Relaxed structures: Fm-3m Ni(100) on Fm-3m TaC(100)

8 cells of Ni(100) on 5 of TaC(100), with [010] along [01-3]; the film is strained by +1.5% and +1.5% in the plane and −1.7% along its normal. The learned potential PET-MAD placed the film on the substrate, for up to three pairs of terminations. DFT then relaxed up to 6 Å on each side of the interface, with the rest of the substrate held and the rest of the film rigid, and the same atoms of each slab alone.

The strained slab of Fm-3m Ni(100) alone (Ni56), relaxed in r2SCAN+rVV10:
56
Lattice="3.1504 6.3008 0 -6.3008 3.1504 0 0 0 24" pbc="T T F"
Ni -0.404 1.967 6.938
Ni -3.58 3.52 6.938
Ni -1.188 4.318 6.938
Ni 1.146 5.096 6.938
Ni -4.372 5.895 6.938
Ni -1.979 6.693 6.938
Ni 0.354 7.47 6.938
Ni -2.763 9.043 6.938
Ni -2.78 5.106 8.549
Ni 1.946 6.682 8.549
Ni -1.992 2.744 8.562
Ni 0.371 3.531 8.608
Ni -5.143 4.319 8.579
Ni -0.417 5.894 8.579
Ni -3.567 7.469 8.562
Ni -1.205 8.257 8.608
Ni -0.42 1.953 10.298
Ni -3.564 3.535 10.298
Ni -1.209 4.319 10.298
Ni 1.162 5.11 10.298
Ni -4.35 5.893 10.298
Ni -1.996 6.678 10.298
Ni 0.376 7.469 10.298
Ni -2.785 9.045 10.298
Ni -1.992 2.744 12
Ni 0.371 3.531 12
Ni -5.143 4.319 12
Ni -2.78 5.106 12
Ni -0.417 5.894 12
Ni 1.946 6.682 12
Ni -3.567 7.469 12
Ni -1.205 8.257 12
Ni -0.417 1.956 13.705
Ni -3.567 3.531 13.705
Ni -1.204 4.319 13.705
Ni 1.158 5.107 13.705
Ni -4.355 5.894 13.705
Ni -1.992 6.682 13.705
Ni 0.371 7.469 13.705
Ni -2.78 9.044 13.705
Ni -1.992 2.744 15.41
Ni 0.371 3.531 15.41
Ni -5.143 4.319 15.41
Ni -2.78 5.106 15.41
Ni -0.417 5.894 15.41
Ni 1.946 6.682 15.41
Ni -3.567 7.469 15.41
Ni -1.205 8.257 15.41
Ni -0.417 1.956 17.116
Ni -3.567 3.531 17.116
Ni -1.204 4.319 17.116
Ni 1.158 5.107 17.116
Ni -4.355 5.894 17.116
Ni -1.992 6.682 17.116
Ni 0.371 7.469 17.116
Ni -2.78 9.044 17.116
